Relaxed structures: Pnma SrRuO3(100) on P63/mcm Hf5Ge3(10-10)

1 cell of SrRuO3(100) on 1 of Hf5Ge3(10-10), with [001] along [0001]; the film is strained by +1.0% and −1.2% in the plane and +0.1% along its normal. The learned potential PET-MAD placed the film on the substrate, for up to three pairs of terminations. DFT then relaxed up to 6 Å on each side of the interface, with the rest of the substrate held and the rest of the film rigid, and the same atoms of each slab alone.

The interface (12 Ge, 20 Hf, 30 O, 10 Ru and 10 Sr atoms), relaxed in r2SCAN+rVV10:
82
Lattice="5.5015 0 0 0 7.9289 0 0 0 40.32" pbc="T T F"
Ge 4.13 0.931 6.71
Ge 1.373 6.998 6.706
Hf 1.376 1.844 6.804
Hf 4.123 6.084 6.801
Hf 4.126 2.986 8.403
Hf 1.376 4.941 8.402
Hf 2.75 0.001 9.018
Hf 5.5 0 9.019
Ge 1.378 2.422 9.413
Ge 4.129 5.506 9.411
Ge 4.126 1.546 10.926
Ge 1.376 6.382 10.924
Hf 2.75 3.966 11.317
Hf 5.5 3.964 11.318
Hf 1.375 1.001 11.876
Hf 4.126 6.928 11.876
Hf 4.126 2.001 13.609
Ge 1.375 3.087 13.609
Ge 4.126 4.842 13.609
Hf 1.375 5.928 13.609
Hf 4.13 6.998 15.227
Hf 1.365 0.997 15.328
Hf 0.029 3.949 15.869
Hf 2.769 3.997 15.915
Ge 4.133 1.534 16.282
Ge 1.324 6.41 16.337
Ge 4.301 5.617 17.63
Ge 1.407 2.431 17.827
Hf 2.709 7.876 18.297
Hf 5.474 0.104 18.462
Hf 4.177 3.065 18.71
Hf 1.511 5.023 18.986
O 2.611 6.717 19.916
O 2.957 3.889 19.952
Ru 0.5 2.935 20.517
Ru 0.794 7.221 20.678
O 0.62 5.066 20.778
O 1.208 1.211 21.035
Sr 3.585 1.27 21.605
Sr 3.82 5.302 21.64
O 5.169 3.066 22.431
O 5.128 7.403 22.364
O 2.512 3.381 22.92
O 2.486 7.088 22.929
Sr 1.118 1.274 23.743
O 3.753 1.272 24.118
Ru 4.007 3.253 24.058
Sr 1.275 5.212 24.129
O 4.277 5.23 24.106
Ru 4.004 7.209 24.07
O 0.139 7.409 25.237
O 0.136 3.052 25.252
O 2.901 3.459 25.677
O 2.907 7.011 25.68
Sr 4.085 1.267 26.695
O 1.62 1.267 26.839
Ru 1.316 3.249 26.818
O 1.012 5.232 26.798
Ru 1.316 7.214 26.818
Sr 4.048 5.232 26.942
O 5.282 3.022 28.041
O 5.282 7.442 28.041
O 2.531 3.477 28.364
O 2.531 6.986 28.364
Sr 1.298 1.267 29.463
O 3.763 1.267 29.607
Ru 4.066 3.249 29.587
O 4.37 5.232 29.566
Ru 4.066 7.214 29.587
Sr 1.334 5.232 29.71
O 0.1 3.022 30.809
O 0.1 7.442 30.809
O 2.851 3.477 31.133
O 2.851 6.986 31.133
Sr 4.085 1.267 32.231
O 1.012 5.232 32.335
O 1.62 1.267 32.375
Ru 1.316 3.249 32.355
Ru 1.316 7.214 32.355
Sr 4.048 5.232 32.479
O 5.282 3.022 33.577
O 5.282 7.442 33.577

The strained slab of Pnma SrRuO3(100) alone (30 O, 10 Ru and 10 Sr atoms), relaxed in r2SCAN+rVV10:
50
Lattice="5.5015 0 0 0 7.9289 0 0 0 26.88" pbc="T T F"
O 2.714 3.332 6.797
O 2.714 7.115 6.796
Sr 3.787 1.259 7.745
O 1.19 1.259 7.839
Ru 1.193 3.267 7.801
Ru 1.193 7.18 7.801
O 0.884 5.223 7.915
Sr 3.821 5.224 8.001
O 5.041 3.065 9.03
O 5.041 7.382 9.03
O 2.393 3.379 9.57
O 2.393 7.068 9.57
Sr 1.122 1.259 10.441
O 3.692 1.259 10.729
Ru 3.944 3.243 10.675
O 4.194 5.224 10.665
Ru 3.944 7.204 10.675
Sr 1.203 5.224 10.772
O 0.043 3.042 11.864
O 0.043 7.405 11.864
O 2.806 3.455 12.283
O 2.806 6.992 12.283
Sr 4.016 1.259 13.316
Ru 1.247 3.241 13.44
O 0.943 5.224 13.42
Ru 1.247 7.206 13.44
O 1.551 1.259 13.46
Sr 3.98 5.224 13.564
O 5.213 3.014 14.662
O 5.213 7.433 14.662
O 2.463 3.469 14.986
O 2.463 6.978 14.986
Sr 1.229 1.259 16.085
O 3.694 1.259 16.229
Ru 3.998 3.241 16.208
O 4.302 5.224 16.188
Ru 3.998 7.206 16.208
Sr 1.265 5.224 16.332
O 0.032 3.014 17.43
O 0.032 7.433 17.43
O 2.782 3.469 17.754
O 2.782 6.978 17.754
Sr 4.016 1.259 18.853
O 1.551 1.259 18.997
Ru 1.247 3.241 18.976
O 0.943 5.224 18.956
Ru 1.247 7.206 18.976
Sr 3.98 5.224 19.1
O 5.213 3.014 20.199
O 5.213 7.433 20.199

The interface (12 Ge, 20 Hf, 30 O, 10 Ru and 10 Sr atoms), relaxed in r2SCAN+rVV10:
82
Lattice="5.5015 0 0 0 7.9289 0 0 0 40.32" pbc="T T F"
Ge 4.13 0.931 6.513
Ge 1.373 6.998 6.509
Hf 1.376 1.844 6.606
Hf 4.123 6.084 6.604
Hf 4.126 2.986 8.205
Hf 1.376 4.941 8.204
Hf 2.75 0.001 8.82
Hf 5.5 0 8.822
Ge 1.378 2.422 9.215
Ge 4.129 5.506 9.213
Ge 4.126 1.546 10.728
Ge 1.376 6.382 10.726
Hf 2.75 3.966 11.12
Hf 5.5 3.964 11.121
Hf 1.375 1.001 11.678
Hf 4.126 6.928 11.678
Hf 4.126 2.001 13.411
Ge 1.375 3.087 13.411
Ge 4.126 4.842 13.411
Hf 1.375 5.928 13.411
Hf 1.337 0.979 15.091
Hf 4.112 6.944 15.118
Hf 2.755 3.972 15.724
Hf 5.5 3.955 15.736
Ge 4.017 1.534 16.059
Ge 1.387 6.37 16.075
Ge 1.422 2.373 17.598
Ge 4.074 5.54 17.615
Hf 5.464 0.061 17.868
Hf 2.713 7.889 18.178
Hf 4.192 2.983 18.496
Hf 1.523 4.896 18.985
O 1.051 7.013 19.232
O 3.005 3.617 19.965
O 1.229 5.248 20.988
Ru 1.362 3.196 21.136
Ru 1.773 7.242 21.098
O 1.673 1.236 21.264
Sr 4.209 1.254 21.55
Sr 4.219 5.215 21.621
O 5.419 3.105 22.55
O 5.344 7.309 22.599
O 2.692 3.435 22.885
O 2.644 6.973 22.876
Sr 1.391 1.229 23.947
O 3.91 1.241 24.105
Ru 4.17 3.239 24.13
Ru 4.18 7.183 24.125
Sr 1.457 5.2 24.236
O 4.449 5.205 24.169
O 0.253 2.992 25.333
O 0.234 7.419 25.35
O 2.998 3.426 25.696
O 2.96 6.98 25.698
Sr 4.2 1.239 26.777
O 1.735 1.239 26.921
Ru 1.431 3.221 26.901
O 1.127 5.203 26.881
Ru 1.431 7.185 26.901
Sr 4.164 5.203 27.025
O 5.398 2.993 28.123
O 5.398 7.413 28.123
O 2.647 3.449 28.447
O 2.647 6.958 28.447
Sr 1.413 1.239 29.546
O 4.486 5.203 29.649
O 3.878 1.239 29.69
Ru 4.182 3.221 29.669
Ru 4.182 7.185 29.669
Sr 1.45 5.203 29.793
O 0.216 2.993 30.892
O 0.216 7.413 30.892
O 2.967 3.449 31.215
O 2.967 6.958 31.215
Sr 4.2 1.239 32.314
Ru 1.431 3.221 32.438
O 1.127 5.203 32.417
Ru 1.431 7.185 32.438
O 1.735 1.239 32.458
Sr 4.164 5.203 32.561
O 5.398 2.993 33.66
O 2.647 6.958 33.984

The strained slab of Pnma SrRuO3(100) alone (30 O, 10 Ru and 10 Sr atoms), relaxed in r2SCAN+rVV10:
50
Lattice="5.5015 0 0 0 7.9289 0 0 0 28" pbc="T T F"
O 0.259 7.139 7.283
O 3.502 3.215 7.39
Ru 1.756 7.12 8.326
Sr 4.599 1.14 8.414
O 1.978 1.175 8.379
Ru 1.967 3.168 8.381
O 1.752 5.138 8.435
Sr 4.634 5.141 8.489
O 0.274 3.036 9.578
O 3.34 7.047 9.684
O 0.555 7.273 9.96
O 3.059 3.305 10.139
Sr 1.858 1.206 11.094
O 4.402 1.214 11.245
Ru 4.636 3.205 11.235
Sr 1.901 5.241 11.242
O 4.847 5.176 11.195
Ru 4.631 7.162 11.224
O 0.731 3.025 12.414
O 0.571 7.408 12.556
O 3.301 6.954 12.687
O 3.48 3.406 12.835
Sr 4.644 1.239 13.876
O 2.179 1.239 14.02
Ru 1.875 3.221 14
O 1.571 5.203 13.98
Ru 1.875 7.186 14
Sr 4.607 5.203 14.124
O 0.34 2.994 15.222
O 0.34 7.413 15.222
O 3.091 3.449 15.546
O 3.091 6.958 15.546
Sr 1.857 1.239 16.645
O 4.93 5.203 16.748
O 4.322 1.239 16.788
Ru 4.626 3.221 16.768
Ru 4.626 7.186 16.768
Sr 1.893 5.203 16.892
O 0.659 2.994 17.991
O 0.659 7.413 17.991
O 3.41 3.449 18.314
O 3.41 6.958 18.314
Sr 4.644 1.239 19.413
Ru 1.875 3.221 19.536
O 1.571 5.203 19.516
Ru 1.875 7.186 19.536
O 2.179 1.239 19.557
Sr 4.607 5.203 19.66
O 0.34 2.994 20.759
O 3.091 6.958 21.083

The interface (12 Ge, 20 Hf, 30 O, 10 Ru and 10 Sr atoms), relaxed in r2SCAN+rVV10:
82
Lattice="5.5015 0 0 0 7.9289 0 0 0 40.32" pbc="T T F"
Ge 1.372 2.413 6.562
Ge 4.123 5.519 6.565
Hf 2.749 0.007 6.985
Hf 5.498 0 6.984
Hf 4.123 2.96 7.488
Hf 1.369 4.976 7.477
Ge 4.126 0.911 9.272
Hf 1.376 1.995 9.294
Hf 4.124 5.937 9.295
Ge 1.376 7.018 9.268
Hf 4.126 2.974 11.015
Hf 1.375 4.958 11.016
Hf 0 0 11.577
Hf 2.751 0 11.577
Ge 1.375 2.421 11.961
Ge 4.126 5.508 11.961
Ge 4.126 1.543 13.481
Ge 1.375 6.386 13.481
Hf 0 3.965 13.866
Hf 2.751 3.965 13.866
Hf 4.101 6.957 14.386
Hf 1.373 1.001 14.463
Ge 1.391 3.139 16.149
Ge 4.004 4.923 16.118
Hf 4.1 2.097 16.182
Hf 1.316 5.989 16.156
Hf 4.081 7.056 17.853
Hf 1.242 1.256 18.068
Hf 5.425 4.148 18.26
Ge 1.335 6.621 18.748
Ge 3.897 1.645 18.846
Hf 2.674 4.161 18.92
O 4.229 5.629 19.344
O 1 2.801 19.459
Ru 2.473 2.128 20.898
Ru 2.407 6.245 20.916
O 2.69 4.197 20.963
O 2.256 0.223 21.341
Sr 5.194 0.208 21.446
Sr 5.114 4.198 21.469
O 0.952 2.41 22.34
O 0.966 5.988 22.288
O 3.726 2.1 22.541
O 3.76 6.292 22.619
Sr 2.443 4.211 23.71
Sr 2.532 0.265 23.941
O 5.492 0.256 23.922
Ru 5.255 2.219 23.906
O 4.976 4.211 23.942
Ru 5.247 6.217 23.921
O 1.286 2.474 25.107
O 1.315 5.996 25.087
O 4.014 2.02 25.431
O 4.051 6.424 25.458
Sr 5.251 4.227 26.541
O 2.178 0.263 26.644
Ru 2.482 2.245 26.665
O 2.786 4.227 26.685
Ru 2.482 6.21 26.665
Sr 5.215 0.263 26.788
O 0.947 2.473 27.887
O 0.947 5.982 27.887
O 3.698 2.018 28.211
O 3.698 6.437 28.211
Sr 2.464 4.227 29.309
O 0.035 0.263 29.413
Ru 5.233 2.245 29.433
Ru 5.233 6.21 29.433
O 4.929 4.227 29.453
Sr 2.5 0.263 29.557
O 1.267 2.473 30.655
O 1.267 5.982 30.655
O 4.018 2.018 30.979
O 4.018 6.437 30.979
Sr 5.251 4.227 32.078
O 2.178 0.263 32.181
Ru 2.482 2.245 32.201
O 2.786 4.227 32.221
Ru 2.482 6.21 32.201
Sr 5.215 0.263 32.325
O 0.947 5.982 33.423
O 3.698 2.018 33.747
